Relaxed structures from a DFT study of the etch step SF4(g) → F (on 1 Ga) + SF3 (on 1 O) (SF4 breaking its S-F bond) on bare amorphous InGaZnO4

They can include metastable forms, forms that only their symmetry keeps from distorting, and reference structures, such as a clean host or a free molecule. Many lattices were held, and may come from another functional. Learned potentials proposed many of the starting structures, and made any amorphous part.

A slab (4 F, 12 Ga, 6 H, 12 In, 51 O, 1 S and 12 Zn atoms), relaxed in r2SCAN+rVV10 with the first 49 atoms held:
98
Lattice="10.829 0 0 0.3179 10.7511 0 0 0 30" pbc="T T F"
H 6.159 1.301 6.038
H 9.985 6.903 6
O 6.706 1.677 6.732
H 1.831 8.44 6.737
O 10.09 6.826 6.95
O 8.868 9.608 7.05
H 6.772 5.285 7.134
O 2.513 8.651 7.381
H 3.297 10.146 7.561
Zn 3.717 7.121 7.902
Zn 6.086 3.032 8.03
O 6.423 4.947 7.963
O 2.601 5.678 8.016
In 7.698 0.346 8.124
Zn 0.766 6.134 8.088
Ga 9.493 8.29 8.071
O 3.888 10.652 8.162
O 5.386 7.717 8.442
O 4.489 2.702 9.114
O 0.259 7.92 9.051
O 1.716 3.176 9.243
Zn 1.709 9.127 9.236
Ga 4.83 9.322 9.173
O 7.258 2.042 9.269
In 2.622 1.39 9.402
H 9.552 5.044 9.396
O 10.501 5.272 9.447
O 6.345 10.305 9.376
O 8.415 7.617 9.45
In 3.377 4.463 9.578
In 6.727 6.307 9.645
O 9.246 10.389 9.787
O 0.994 0.127 9.881
O 3.435 8.629 10.243
In 5.629 1.426 10.6
O 8.09 4.944 10.619
O 4.987 5.459 10.582
Ga 10.218 0.599 10.681
O 9.913 2.411 10.734
Zn 8.079 2.971 10.749
In 10.23 7.105 10.838
In 7.68 9.351 10.783
In 0.573 3.853 10.89
O 3.678 0.929 11.12
O 2.184 5.177 11.183
Zn 4.381 7.154 11.381
O 6.287 7.765 11.385
O 6.467 2.804 11.964
Zn 2.419 8.977 11.968
O 0.593 8.453 11.93
O 6.567 0.07 12.006
O 10.441 5.54 12.21
Zn 5.704 4.564 12.306
O 8.807 8.281 12.259
O 1.503 2.51 12.449
Ga 8.701 5 12.426
O 9.976 0.318 12.538
Ga 2.902 1.273 12.79
O 3.19 7.311 12.909
Ga 7.095 7.545 13.136
Ga 10.226 9.278 13.053
In 2.343 5.384 13.235
O 7.178 5.681 13.201
O 9.033 3.41 13.304
O 2.775 10.294 13.281
O 4.261 4.604 13.609
In 6.336 1.168 13.682
In 10.677 2.043 13.671
O 4.306 1.708 13.915
O 5.696 8.365 14.103
Zn 3.849 8.399 14.442
O 8.146 7.937 14.729
O 1.186 4.705 14.836
O 6.505 2.899 14.928
Ga 4.669 3.316 14.866
O 10.627 9.563 14.86
Ga 8.253 3.337 15.017
O 1.358 1.494 15.089
Zn 1.908 10.407 15.053
O 7.391 10.638 15.228
Zn 8.932 0.06 15.379
O 9.356 1.894 15.379
Ga 6.672 8.97 15.578
O 2.421 8.684 15.657
O 8.823 4.897 15.844
Zn 0.735 8.021 15.798
Ga 8.545 6.729 16.011
Ga 10.728 5.012 16.198
In 1.956 3.075 16.292
O 3.898 3.409 16.466
O 10.36 6.829 16.485
F 5.187 9.241 16.598
O 7.318 7.664 17.101
F 5.392 6.371 17.211
O 0.467 3.839 17.407
S 6.139 7.24 18.295
F 7.168 6.168 18.83
F 5.054 6.629 19.411

A slab (4 F, 12 Ga, 6 H, 12 In, 51 O, 1 S and 12 Zn atoms), relaxed in r2SCAN+rVV10 with the first 49 atoms held:
98
Lattice="10.829 0 0 0.3179 10.7511 0 0 0 30" pbc="T T F"
H 6.159 1.301 6.038
H 9.985 6.903 6
O 6.706 1.677 6.732
H 1.831 8.44 6.737
O 10.09 6.826 6.95
O 8.868 9.608 7.05
H 6.772 5.285 7.134
O 2.513 8.651 7.381
H 3.297 10.146 7.561
Zn 3.717 7.121 7.902
Zn 6.086 3.032 8.03
O 6.423 4.947 7.963
O 2.601 5.678 8.016
In 7.698 0.346 8.124
Zn 0.766 6.134 8.088
Ga 9.493 8.29 8.071
O 3.888 10.652 8.162
O 5.386 7.717 8.442
O 4.489 2.702 9.114
O 0.259 7.92 9.051
O 1.716 3.176 9.243
Zn 1.709 9.127 9.236
Ga 4.83 9.322 9.173
O 7.258 2.042 9.269
In 2.622 1.39 9.402
H 9.552 5.044 9.396
O 10.501 5.272 9.447
O 6.345 10.305 9.376
O 8.415 7.617 9.45
In 3.377 4.463 9.578
In 6.727 6.307 9.645
O 9.246 10.389 9.787
O 0.994 0.127 9.881
O 3.435 8.629 10.243
In 5.629 1.426 10.6
O 8.09 4.944 10.619
O 4.987 5.459 10.582
Ga 10.218 0.599 10.681
O 9.913 2.411 10.734
Zn 8.079 2.971 10.749
In 10.23 7.105 10.838
In 7.68 9.351 10.783
In 0.573 3.853 10.89
O 3.678 0.929 11.12
O 2.184 5.177 11.183
Zn 4.381 7.154 11.381
O 6.287 7.765 11.385
O 6.467 2.804 11.964
Zn 2.419 8.977 11.968
O 6.561 0.075 11.994
O 0.63 8.3 12.145
O 8.844 8.255 12.052
O 10.464 5.485 12.194
Zn 5.738 4.614 12.274
O 1.496 2.436 12.392
Ga 8.72 4.989 12.426
O 9.967 0.17 12.551
Ga 2.938 1.258 12.804
O 3.295 7.358 12.945
Ga 7.265 7.557 13.129
In 2.332 5.512 13.219
O 7.203 5.681 13.2
O 9.003 3.364 13.284
Ga 10.142 9.059 13.256
O 2.967 10.238 13.29
In 10.638 1.942 13.556
O 4.268 4.664 13.629
In 6.495 1.209 13.651
O 4.415 1.719 13.856
O 5.959 8.361 14.197
O 8.794 7.874 14.349
Zn 4.051 8.559 14.365
Ga 4.787 3.324 14.711
O 1.48 1.474 14.917
O 1.283 4.792 14.88
O 6.594 2.94 15.011
O 10.825 9.662 14.973
Zn 1.985 10.357 15.008
Ga 8.366 3.458 15.054
O 7.628 10.697 15.135
O 9.521 2.03 15.44
Zn 9.14 0.16 15.476
O 2.622 8.685 15.669
Ga 6.705 9.176 15.701
O 8.932 5.067 15.798
Zn 0.942 8.061 15.913
Ga 8.714 7.026 15.967
In 1.811 3.048 16.131
F 5.124 10.005 16.152
Ga 10.786 5.145 16.25
O 3.924 3.083 16.372
O 10.508 6.942 16.605
O 7.477 7.994 16.841
S 4.782 1.832 17.383
O 0.611 3.961 17.433
F 3.338 1.289 17.738
F 5.39 0.778 18.479
F 4.918 2.952 18.463

A slab (4 F, 12 Ga, 6 H, 12 In, 51 O, 1 S and 12 Zn atoms), relaxed in r2SCAN+rVV10 with the first 49 atoms held:
98
Lattice="10.829 0 0 0.3179 10.7511 0 0 0 30" pbc="T T F"
H 6.159 1.301 6.038
H 9.985 6.903 6
O 6.706 1.677 6.732
H 1.831 8.44 6.737
O 10.09 6.826 6.95
O 8.868 9.608 7.05
H 6.772 5.285 7.134
O 2.513 8.651 7.381
H 3.297 10.146 7.561
Zn 3.717 7.121 7.902
Zn 6.086 3.032 8.03
O 6.423 4.947 7.963
O 2.601 5.678 8.016
In 7.698 0.346 8.124
Zn 0.766 6.134 8.088
Ga 9.493 8.29 8.071
O 3.888 10.652 8.162
O 5.386 7.717 8.442
O 4.489 2.702 9.114
O 0.259 7.92 9.051
O 1.716 3.176 9.243
Zn 1.709 9.127 9.236
Ga 4.83 9.322 9.173
O 7.258 2.042 9.269
In 2.622 1.39 9.402
H 9.552 5.044 9.396
O 10.501 5.272 9.447
O 6.345 10.305 9.376
O 8.415 7.617 9.45
In 3.377 4.463 9.578
In 6.727 6.307 9.645
O 9.246 10.389 9.787
O 0.994 0.127 9.881
O 3.435 8.629 10.243
In 5.629 1.426 10.6
O 8.09 4.944 10.619
O 4.987 5.459 10.582
Ga 10.218 0.599 10.681
O 9.913 2.411 10.734
Zn 8.079 2.971 10.749
In 10.23 7.105 10.838
In 7.68 9.351 10.783
In 0.573 3.853 10.89
O 3.678 0.929 11.12
O 2.184 5.177 11.183
Zn 4.381 7.154 11.381
O 6.287 7.765 11.385
O 6.467 2.804 11.964
Zn 2.419 8.977 11.968
O 6.558 0.062 12.01
O 0.61 8.417 11.989
O 10.439 5.526 12.2
O 8.827 8.291 12.189
Zn 5.694 4.555 12.297
O 1.512 2.48 12.445
Ga 8.696 4.998 12.429
O 9.987 0.296 12.534
Ga 2.934 1.268 12.806
O 3.233 7.314 12.923
Ga 7.127 7.523 13.128
Ga 10.206 9.258 13.086
In 2.363 5.386 13.234
O 7.15 5.664 13.176
O 9.025 3.412 13.31
O 2.881 10.253 13.297
O 4.261 4.569 13.613
In 6.412 1.167 13.689
In 10.663 2.029 13.654
O 4.359 1.678 13.92
O 5.8 8.397 14.255
Zn 3.908 8.481 14.357
O 8.377 7.827 14.57
O 1.217 4.739 14.848
O 6.546 2.893 14.947
Ga 4.704 3.289 14.87
O 10.701 9.585 14.866
Ga 8.289 3.385 15.049
Zn 1.882 10.393 15.002
O 1.382 1.487 15.055
O 7.491 10.637 15.236
O 9.413 1.958 15.407
Ga 7.054 8.889 15.548
Zn 9.044 0.12 15.617
Zn 0.817 8.005 15.742
O 2.517 8.713 15.677
O 8.865 4.95 15.864
Ga 8.587 6.804 16.115
In 1.964 3.082 16.249
Ga 10.752 5.036 16.215
O 3.916 3.334 16.467
O 10.451 6.859 16.544
O 7.401 7.85 17.018
O 0.506 3.844 17.407
F 9.633 10.342 17.609
S 11.07 9.576 18.402
F 0.355 0.268 18.745
F 1.469 8.988 19.254
F 10.099 9.261 19.552
